Relaxed surfaces of Sr3Mg2O5 (Immm)

Miller indices refer to the conventional cell with roughly a = 3.5 Å, b = 3.9 Å, c = 20.7 Å. A slab's termination, or an adsorbate's site, needn't be the most stable one. Unless it was free, the lattice is the bulk crystal's, which may come from another functional.

A (103) slab (16 Mg, 40 O and 24 Sr atoms), relaxed in r2SCAN with the first 30 atoms held:
80
Lattice="7.989 0 0 -1.9973 11.8007 0 0 0 27.7936" pbc="T T F"
Mg 0 8.348 11.908
O 1.997 8.347 11.908
Mg 3.995 8.348 11.908
O 5.992 8.347 11.908
O 0 1.342 12.328
O 3.995 1.342 12.328
Sr 1.997 5.76 12.564
Sr 5.992 5.76 12.564
O 0 10.178 12.8
O 3.995 10.178 12.8
Mg 0 3.172 13.22
O 1.997 3.173 13.22
Mg 3.995 3.172 13.22
O 5.992 3.173 13.22
Sr 1.997 0.628 13.897
Sr 5.992 0.628 13.897
O 0 5.005 14.113
O 3.995 5.005 14.113
Sr 1.997 9.382 14.329
Sr 5.992 9.382 14.329
Mg 0 6.838 15.006
O 1.997 6.837 15.006
Mg 3.995 6.838 15.006
O 5.992 6.837 15.006
O 1.997 11.632 15.426
O 5.992 11.632 15.426
Sr 1.997 4.25 15.662
Sr 5.992 4.25 15.662
O 0 8.668 15.898
O 3.995 8.668 15.898
Sr 2.003 3.606 7.849
O 2.02 10.314 8.027
O 5.964 10.342 7.977
Sr -0.083 0.886 8.134
Sr 4.072 0.868 8.144
Mg -0.015 10.315 8.488
Mg 4.005 10.259 8.531
O 2.009 5.503 8.815
O 1.991 0.434 9.093
O 5.992 5.262 9.193
O 0.24 3.076 9.323
O 3.761 3.066 9.319
O 5.994 0.344 9.372
Mg -0.099 5.036 9.627
Mg 4.093 5.034 9.63
Sr 6.006 7.684 9.582
Sr 1.979 7.77 9.563
O -0.026 9.138 9.977
O 4.016 9.072 9.993
Sr 5.992 2.343 10.78
Sr 1.995 2.103 10.923
O 0.034 6.291 11.123
O 3.965 6.243 11.163
Sr 2.039 10.698 11.198
Sr 5.954 10.684 11.18
O 5.974 1.892 16.2
O 2.059 1.892 16.259
Mg 4.024 1.403 16.447
Mg 0.008 1.534 16.444
O -0.045 5.882 16.93
Sr 3.938 10.773 17.009
Sr 0.043 10.7 17.147
Sr 6.085 7.634 17.341
Sr 1.916 7.506 17.389
O 0 2.575 18.127
Mg -0.12 4.548 18.239
O 4.082 1.034 18.31
O 2.304 4.621 18.343
O 5.882 9.869 18.475
O 5.814 4.503 18.588
O 2.098 9.745 18.597
O 4.06 7.14 18.708
Mg 4.064 5.28 18.766
Sr 2.151 2.276 18.889
Sr 5.95 2.136 19.104
Mg 1.862 11.412 19.569
Mg -1.898 11.278 19.769
O 1.921 0.024 19.888
Sr 3.97 9.073 19.897
O 4.151 11.587 20.103

A (103) slab (8 Mg, 20 O and 12 Sr atoms), relaxed in r2SCAN with the first 15 atoms held:
40
Lattice="3.9945 0 0 -1.9973 11.8007 0 0 0 27.5775" pbc="T T F"
O 0 1.077 11.691
Mg 1.997 1.078 11.692
O 0 5.872 12.111
Sr 1.997 10.291 12.348
O 1.997 2.908 12.584
Mg 0 7.703 13.004
O 1.997 7.703 13.004
Sr 1.997 5.158 13.681
O 0 9.535 13.897
Sr 0 2.112 14.113
Mg 0 11.368 14.79
O 1.997 11.368 14.79
O 0 4.362 15.21
Sr 1.997 8.78 15.446
O 1.997 1.398 15.682
O 0 3.117 7.874
Sr 0 5.58 7.99
Mg 1.997 3.076 8.316
O 1.997 4.907 9.129
Sr 0 0.463 9.337
O 1.997 9.816 9.278
O 0 7.526 9.381
Mg 0 9.47 9.532
O 1.997 1.811 9.76
Sr 1.997 6.864 10.566
Sr 0 3.491 10.863
O 0 10.847 11.046
Mg 0 6.149 16.117
O 1.997 6.208 16.135
Sr 1.997 3.61 16.677
Sr 0 0.418 17.199
O 0 7.808 17.329
O 1.997 9.722 17.799
Mg 0 9.848 18.082
Sr 1.997 7.257 18.402
O 0 2.636 18.645
O 0 11.74 18.6
O 1.997 4.851 19.242
Mg 0 4.422 19.362
Sr 1.997 1.808 19.789

A (107) slab (20 Mg, 50 O and 30 Sr atoms), relaxed in r2SCAN with the first 38 atoms held:
100
Lattice="7.989 0 0 -1.9973 16.0644 0 0 0 26.7803" pbc="T T F"
O 0 0.052 11.507
Mg 1.997 0.052 11.507
O 3.995 0.052 11.507
Mg 5.992 0.052 11.507
O 0 6.902 11.468
O 3.995 6.902 11.468
Sr 0 2.661 11.864
Sr 3.995 2.661 11.864
O 0 12.182 12.252
O 3.995 12.182 12.252
Sr 1.997 5.638 12.64
Sr 5.992 5.638 12.64
O 1.997 1.397 13.036
O 5.992 1.397 13.036
Mg 0 8.247 12.997
O 1.997 8.247 12.998
Mg 3.995 8.247 12.997
O 5.992 8.247 12.998
Sr 1.997 10.887 13.39
Sr 5.992 10.887 13.39
O 0 4.314 13.744
O 3.995 4.314 13.744
Mg 0 13.528 13.783
O 1.997 13.527 13.783
Mg 3.995 13.528 13.783
O 5.992 13.527 13.783
Sr 0 0.072 14.14
Sr 3.995 0.072 14.14
O 0 9.593 14.528
O 3.995 9.593 14.528
Sr 1.997 3.05 14.916
Sr 5.992 3.05 14.916
Mg 0 5.658 15.273
O 1.997 5.659 15.274
Mg 3.995 5.658 15.273
O 5.992 5.659 15.274
O 0 14.873 15.312
O 3.995 14.873 15.312
O 2.018 13.825 7.92
O 5.974 13.804 7.94
Sr 6.046 11.307 8.049
Sr 1.941 11.382 7.969
Mg -0.008 13.855 8.365
Mg 4.002 13.702 8.453
O 6.006 6.943 8.591
O 3.898 2.912 8.843
O 3.98 11.755 8.784
O 0.106 2.906 8.85
O 2.004 5.836 8.923
Sr -0.022 0.345 8.999
Sr 4.015 0.354 8.984
O 0.017 12.02 9.006
Mg 2.001 3.609 9.175
Mg 5.997 2.88 9.266
Sr -0.262 5.443 9.287
Sr 4.271 5.443 9.272
O 5.99 1.11 9.805
O 0.007 15.101 9.823
O 3.993 14.454 10.221
Sr 2 7.833 10.382
Sr 5.986 8.14 10.515
O 1.982 10.401 10.479
O 6 10.58 10.543
Mg 3.961 11.105 10.611
O 5.993 4.212 10.679
Mg 0.032 11.071 10.665
O 1.999 3.808 11.09
Sr 1.975 13.632 11.096
Sr 6.006 13.581 11.088
O 3.993 1.903 15.691
Sr 2.02 8.142 15.685
Sr 5.978 8.193 15.692
O -0.002 1.498 16.101
Mg 3.963 10.704 16.115
Mg 0.033 10.67 16.169
O 5.984 11.194 16.237
O 2.012 11.374 16.301
Sr 5.997 13.634 16.266
Sr 1.994 13.942 16.398
O 0.002 7.321 16.559
O 0.002 4.6 16.976
O 3.988 6.674 16.957
Sr 1.721 0.268 17.509
Sr 6.254 0.267 17.493
Mg -0.005 2.83 17.514
Mg 3.991 2.101 17.605
Sr 1.976 5.356 17.796
Sr 6.014 5.366 17.782
O 3.978 9.755 17.774
O 2.094 2.798 17.938
O 5.886 2.804 17.93
O 1.99 15.939 17.857
O 0.014 10.019 17.996
O 5.978 14.832 18.189
Mg -0.007 8.073 18.328
Mg 4.002 7.92 18.415
Sr 5.938 10.468 18.731
O 6.01 7.971 18.84
Sr 2.053 10.393 18.811
O 1.977 7.95 18.86

A (110) slab (16 Mg, 40 O and 24 Sr atoms), relaxed in r2SCAN with the first 36 atoms held:
80
Lattice="10.5521 0 0 -2.638 10.6078 0 0 0 25.8384" pbc="T T F"
O 0.386 0 11.614
Sr 3.024 0 11.614
O 5.662 0 11.614
Sr 8.3 0 11.614
Mg 0.386 2.039 11.614
Mg 5.662 2.039 11.614
Sr 3.024 4.029 11.614
Sr 8.3 4.029 11.614
O 0.386 4.075 11.614
O 5.662 4.075 11.614
O 3.024 6.533 11.614
O 8.3 6.533 11.614
Sr 0.386 6.578 11.614
Sr 5.662 6.578 11.614
Mg 3.024 8.569 11.614
Mg 8.3 8.569 11.614
O 1.898 2.038 12.919
O 7.174 2.038 12.919
O -0.74 8.57 12.919
O 4.536 8.57 12.919
Sr 0.772 0 14.224
O 3.41 0 14.224
Sr 6.048 0 14.224
O 8.687 0 14.224
Mg 3.41 2.039 14.224
Mg 8.687 2.039 14.224
Sr 0.772 4.029 14.224
Sr 6.048 4.029 14.224
O 3.41 4.075 14.224
O 8.687 4.075 14.224
O 0.772 6.533 14.224
O 6.048 6.533 14.224
Sr 3.41 6.578 14.224
Sr 8.687 6.578 14.224
Mg 0.772 8.569 14.224
Mg 6.048 8.569 14.224
O 3.407 8.641 8.619
O 8.147 0.163 8.835
O 0.5 2.042 8.794
O -0.087 6.815 8.845
O 0.09 10.519 8.774
Mg 2.554 2.007 8.944
O 8.045 3.921 8.949
O 2.755 4.041 8.925
Mg 5.323 8.624 8.916
Sr 0.283 4.322 9.025
O 5.419 6.431 9.031
Mg 0.596 8.633 8.977
Sr 5.521 0.169 9.094
Mg 8.802 2.047 9.062
Sr 5.414 4.03 9.084
Sr 7.998 6.443 9.097
Sr 2.931 6.476 9.082
Sr -2.426 10.396 9.056
O 6.945 8.519 10.108
O 4.229 2.042 10.182
O 1.304 8.585 10.715
O 9.147 2.018 10.916
O 2.564 8.59 14.922
O -0.145 2.023 15.124
O 4.766 2.089 15.731
O 7.482 8.566 15.657
Sr 3.712 4.165 16.742
Sr 6.19 10.439 16.745
Sr 3.584 0.212 16.782
Sr 8.78 4.132 16.756
O 6.291 4.176 16.807
Sr 0.876 6.286 16.814
Sr 6.297 6.577 16.755
Mg 2.909 8.561 16.777
Mg 0.563 1.974 16.862
Mg 6.388 1.983 16.922
O -1.597 6.567 16.913
O 3.665 6.687 16.89
Mg -1.396 8.6 16.895
O 1.245 3.793 16.993
O 0.659 8.566 17.045
O 3.563 10.445 17.003
O 1.068 0.088 17.064
O 8.304 1.967 17.219
